Relaxed structures: R-3c Al2O3(11-23) on I4/mmm Ba4As2O(001)

2 cells of Al2O3(11-23) on 3 of Ba4As2O(001), with [01-1-1] along [010]; the film is strained by +1.6% and −3.9% in the plane and +0.9% along its normal. The learned potential PET-MAD placed the film on the substrate, for up to three pairs of terminations. DFT then relaxed up to 6 Å on each side of the interface, with the rest of the substrate held and the rest of the film rigid, and the same atoms of each slab alone.

The interface (64 Al, 18 As, 36 Ba and 105 O atoms), relaxed in r2SCAN+rVV10:
223
Lattice="5.1361 0 0 0 15.4082 0 0 0 56" pbc="T T F"
Ba 0.001 0.014 7.409
Ba 0.001 5.15 7.409
Ba 0.001 10.286 7.409
As 2.565 2.566 8.141
As 2.565 7.702 8.141
As 2.565 12.838 8.141
O 0.003 0.004 9.973
O 0.003 5.14 9.973
O 0.003 10.276 9.973
Ba 2.565 0.003 10.385
Ba 5.133 2.574 10.388
Ba 2.565 5.139 10.385
Ba 5.133 7.71 10.388
Ba 2.565 10.275 10.385
Ba 5.133 12.846 10.388
As 2.568 2.568 12.879
As 2.568 7.704 12.879
As 2.568 12.84 12.879
Ba 0 0 13.557
Ba 0 5.136 13.557
Ba 0 10.272 13.557
Ba 2.568 2.568 16.139
Ba 2.568 7.704 16.139
Ba 2.568 12.84 16.139
As 0 0 16.817
As 0 5.136 16.817
As 0 10.272 16.817
Ba 2.568 0 19.159
Ba 0 2.568 19.159
O 2.568 2.568 19.159
Ba 2.568 5.136 19.159
Ba 0 7.704 19.159
O 2.568 7.704 19.159
Ba 2.568 10.272 19.159
Ba 0 12.84 19.159
O 2.568 12.84 19.159
As 0 0 21.5
As 0 5.136 21.5
As 0 10.272 21.5
Ba 2.568 2.568 22.178
Ba 2.568 7.704 22.178
Ba 2.568 12.84 22.178
Ba 0 0 24.76
Ba 0 5.136 24.76
Ba 0 10.272 24.76
As 2.568 2.568 25.438
As 2.568 7.704 25.438
As 2.568 12.84 25.438
O 0.012 5.09 27.342
O 5.134 10.301 27.423
O 0.008 0.085 27.459
Ba 2.579 4.984 27.536
Ba 0.001 7.709 27.515
Ba 0 12.837 27.576
Ba 2.577 15.358 27.688
Ba 0.014 2.553 28.028
Ba 2.562 10.208 28.173
As 2.512 13.073 30.09
As 2.565 2.17 30.318
As 5.054 7.953 30.615
Ba 0.061 15.331 30.955
Ba 2.452 5.624 31.319
Ba 5.066 11.504 31.328
Al 2.952 1.566 32.691
Al 0.316 8.792 32.817
O 4.679 1.672 33.164
O 3.935 4.327 33.321
O 1.983 9.328 33.252
O 1.339 11.995 33.376
Al 2.281 13.594 33.39
O 0.548 14.374 33.352
O 3.082 15.237 33.421
O 1.181 4.855 33.542
O 3.13 6.663 33.51
O 3.737 12.477 33.519
O 4.462 10.016 33.644
Al 0.258 3.242 33.711
Al 4.818 5.865 33.651
O 1.919 2.427 33.756
Al 2.751 10.888 33.757
O 0.493 7.419 33.909
Al 4.786 0.211 34.355
Al 2.266 7.928 34.47
Al 0.074 12.906 34.53
Al 2.619 5.196 34.64
O 1.862 13.485 35.319
O 4.432 5.739 35.438
O 1.037 0.694 35.527
Al 2.073 2.286 35.536
Al 4.673 9.999 35.506
O 0.251 3.109 35.555
O 3.644 8.421 35.572
O 2.858 10.817 35.563
O 3.575 1.183 35.696
O 4.341 14.232 35.661
O 1.822 6.508 35.776
Al 0.026 7.35 35.844
O 1.041 8.923 35.785
Al 2.541 15.046 35.83
O 2.797 3.891 35.92
O 0.244 11.616 35.878
Al 1.977 12.102 36.541
Al 4.55 4.367 36.599
Al 5.005 1.682 36.799
Al 2.465 9.411 36.84
O 1.653 2.167 37.449
O 4.223 9.888 37.465
O 0.853 4.852 37.649
Al 1.911 6.426 37.614
O 3.422 12.577 37.611
Al 4.474 14.134 37.565
O 2.652 14.953 37.638
O 0.084 7.244 37.659
O 4.173 2.967 37.865
Al 2.35 3.776 37.882
O 3.395 5.353 37.864
O 1.605 10.671 37.865
Al 4.919 11.48 37.882
O 0.827 13.057 37.864
O 0.035 0.332 38.041
O 2.603 8.036 38.041
Al 1.797 0.812 38.673
Al 4.365 8.516 38.673
Al 4.826 5.845 38.925
Al 2.258 13.549 38.925
O 1.452 6.324 39.557
O 4.02 14.028 39.557
O 3.227 1.303 39.735
Al 4.271 2.88 39.716
O 2.45 3.689 39.733
O 0.659 9.007 39.735
Al 1.703 10.585 39.716
O 5.018 11.393 39.733
Al 4.728 0.222 39.982
O 0.637 1.799 39.964
O 3.982 7.118 39.965
Al 2.16 7.926 39.982
O 3.205 9.503 39.964
O 1.414 14.822 39.965
O 4.981 4.482 40.141
O 2.413 12.187 40.141
Al 1.607 4.962 40.773
Al 4.175 12.666 40.773
Al 2.067 2.291 41.025
Al 4.635 9.995 41.025
O 3.829 2.77 41.657
O 1.261 10.474 41.657
O 4.828 0.135 41.833
O 3.037 5.453 41.834
Al 4.081 7.031 41.816
O 2.26 7.839 41.833
O 0.468 13.157 41.834
Al 1.513 14.735 41.816
O 1.223 3.564 42.065
Al 4.537 4.372 42.082
O 0.446 5.949 42.064
O 3.792 11.268 42.065
Al 1.969 12.077 42.082
O 3.014 13.653 42.064
O 2.222 0.928 42.241
O 4.79 8.633 42.241
Al 3.984 1.408 42.873
Al 1.416 9.112 42.873
Al 1.877 6.441 43.125
Al 4.444 14.146 43.125
O 3.638 6.92 43.757
O 1.07 14.624 43.757
O 0.278 1.899 43.934
Al 1.322 3.477 43.916
O 4.637 4.285 43.933
O 2.846 9.603 43.934
Al 3.89 11.181 43.916
O 2.069 11.989 43.933
O 3.601 0.01 44.164
Al 1.779 0.819 44.182
O 2.824 2.395 44.164
O 1.033 7.714 44.164
Al 4.347 8.523 44.182
O 0.255 10.099 44.164
O 2.026 5.08 44.326
O 4.594 12.784 44.326
Al 3.828 5.572 44.99
Al 1.26 13.276 44.99
Al 4.273 2.867 45.23
Al 1.705 10.571 45.23
O 0.88 3.353 45.889
O 3.448 11.057 45.889
Al 1.064 7.643 45.975
Al 3.632 15.347 45.975
O 1.866 0.728 46.078
O 0.113 6.035 46.11
O 4.434 8.432 46.078
O 2.681 13.739 46.11
O 3.407 4.169 46.214
Al 1.635 4.951 46.182
O 2.597 6.573 46.238
O 0.839 11.873 46.214
Al 4.202 12.655 46.182
O 0.029 14.277 46.238
O 4.338 1.513 46.404
O 1.771 9.217 46.404
Al 1.046 2.189 47.363
Al 3.852 7.197 47.406
Al 3.614 9.893 47.363
Al 1.284 14.902 47.406
O 1.773 4.857 48.031
O 4.341 12.561 48.031
Al 3.432 4.039 48.056
Al 0.864 11.743 48.056
Al 3.991 1.459 48.232
O 0.577 7.557 48.161
Al 1.423 9.163 48.232
O 3.145 15.261 48.161
O 2.535 2.479 48.287
O 5.103 10.184 48.287
O 0.488 0.694 48.387
O 4.89 3.062 48.398
O 3.056 8.398 48.387
O 2.322 10.767 48.398
O 4.052 5.674 48.588
Al 0.597 5.892 48.562
O 1.484 13.378 48.588
Al 3.165 13.596 48.562

The strained slab of R-3c Al2O3(11-23) alone (64 Al and 96 O atoms), relaxed in r2SCAN+rVV10:
160
Lattice="5.1361 0 0 0 15.4082 0 0 0 28.8" pbc="T T F"
O 4.77 1.576 6.707
O 2.202 9.28 6.707
Al 3.091 1.362 6.752
Al 0.523 9.066 6.751
O 3.93 4.187 6.898
O 3.197 6.555 6.91
O 1.362 11.891 6.898
O 0.629 14.259 6.91
O 1.149 4.772 7.012
O 3.717 12.476 7.012
Al 4.829 5.791 7.066
O 0.54 7.4 7.141
Al 2.261 13.495 7.066
O 3.108 15.104 7.141
Al 0.256 3.211 7.236
Al 2.824 10.915 7.236
O 1.911 2.397 7.267
O 4.479 10.101 7.267
Al 4.968 0.053 7.885
Al 2.639 5.063 7.932
Al 2.4 7.757 7.885
Al 0.071 12.767 7.932
O 4.482 5.736 8.896
O 1.914 13.44 8.896
O 1.083 0.675 9.059
Al 2.042 2.301 9.113
O 0.269 3.077 9.08
O 3.651 8.379 9.059
Al 4.61 10.005 9.113
O 2.837 10.781 9.079
O 3.568 1.212 9.18
O 1.819 6.519 9.209
O 1 8.917 9.18
O 4.387 14.223 9.209
Al 0.045 7.313 9.33
Al 2.613 15.017 9.33
O 2.798 3.899 9.408
O 0.23 11.603 9.408
Al 4.546 4.378 10.069
Al 1.978 12.082 10.069
Al 4.987 1.672 10.31
Al 2.419 9.376 10.31
O 1.653 2.167 10.969
O 4.221 9.871 10.969
O 0.857 4.854 11.135
Al 1.922 6.413 11.076
O 0.1 7.25 11.146
O 3.425 12.558 11.135
Al 4.49 14.117 11.076
O 2.668 14.954 11.146
O 4.177 2.961 11.367
Al 2.355 3.77 11.384
O 3.4 5.346 11.366
O 1.609 10.665 11.367
Al 4.923 11.474 11.384
O 0.832 13.05 11.366
O 0.039 0.326 11.543
O 2.607 8.03 11.543
Al 1.801 0.805 12.175
Al 4.37 8.51 12.175
Al 4.83 5.839 12.427
Al 2.262 13.543 12.427
O 1.456 6.318 13.059
O 4.024 14.022 13.059
O 3.231 1.296 13.236
Al 4.275 2.874 13.218
O 2.454 3.682 13.235
O 0.663 9.001 13.236
Al 1.707 10.578 13.218
O 5.022 11.386 13.235
Al 4.732 0.216 13.484
O 0.641 1.793 13.466
O 3.986 7.111 13.466
Al 2.164 7.92 13.484
O 3.209 9.497 13.466
O 1.418 14.816 13.466
O 4.985 4.476 13.643
O 2.417 12.18 13.643
Al 1.611 4.956 14.275
Al 4.179 12.66 14.275
Al 2.071 2.285 14.527
Al 4.639 9.989 14.527
O 3.833 2.764 15.159
O 1.265 10.468 15.159
O 4.832 0.129 15.335
O 3.041 5.447 15.336
Al 4.085 7.024 15.317
O 2.264 7.833 15.335
O 0.472 13.151 15.336
Al 1.517 14.729 15.317
O 1.228 3.558 15.566
Al 4.541 4.366 15.583
O 0.45 5.943 15.566
O 3.796 11.262 15.566
Al 1.973 12.07 15.583
O 3.018 13.647 15.566
O 2.226 0.922 15.743
O 4.794 8.626 15.743
Al 3.988 1.402 16.374
Al 1.42 9.106 16.374
Al 1.881 6.435 16.627
Al 4.449 14.139 16.627
O 3.642 6.914 17.258
O 1.074 14.618 17.258
O 0.282 1.893 17.436
Al 1.326 3.47 17.417
O 4.641 4.279 17.435
O 2.85 9.597 17.436
Al 3.894 11.175 17.417
O 2.073 11.983 17.435
O 3.605 0.004 17.666
Al 1.783 0.812 17.683
O 2.828 2.389 17.665
O 1.037 7.708 17.666
Al 4.351 8.517 17.683
O 0.26 10.093 17.665
O 2.03 5.074 17.828
O 4.598 12.778 17.828
Al 3.832 5.566 18.491
Al 1.264 13.27 18.491
Al 4.277 2.861 18.732
Al 1.709 10.565 18.732
O 0.884 3.347 19.391
O 3.452 11.051 19.391
Al 1.068 7.637 19.477
Al 3.636 15.341 19.477
O 1.87 0.721 19.58
O 0.117 6.029 19.611
O 4.438 8.425 19.58
O 2.685 13.733 19.611
O 3.411 4.163 19.716
Al 1.639 4.944 19.683
O 2.602 6.566 19.739
O 0.843 11.867 19.716
Al 4.207 12.649 19.683
O 0.033 14.271 19.739
O 4.343 1.507 19.906
O 1.775 9.211 19.906
Al 1.05 2.183 20.865
Al 3.856 7.191 20.908
Al 3.618 9.887 20.865
Al 1.288 14.895 20.908
O 1.777 4.851 21.533
O 4.345 12.555 21.533
Al 3.437 4.033 21.558
Al 0.868 11.737 21.558
Al 3.995 1.453 21.734
O 0.582 7.55 21.663
Al 1.427 9.157 21.734
O 3.15 15.255 21.663
O 2.539 2.473 21.788
O 5.107 10.177 21.788
O 0.492 0.688 21.889
O 4.894 3.056 21.9
O 3.061 8.392 21.889
O 2.326 10.76 21.9
O 4.056 5.667 22.09
Al 0.601 5.886 22.064
O 1.488 13.372 22.09
Al 3.169 13.59 22.064
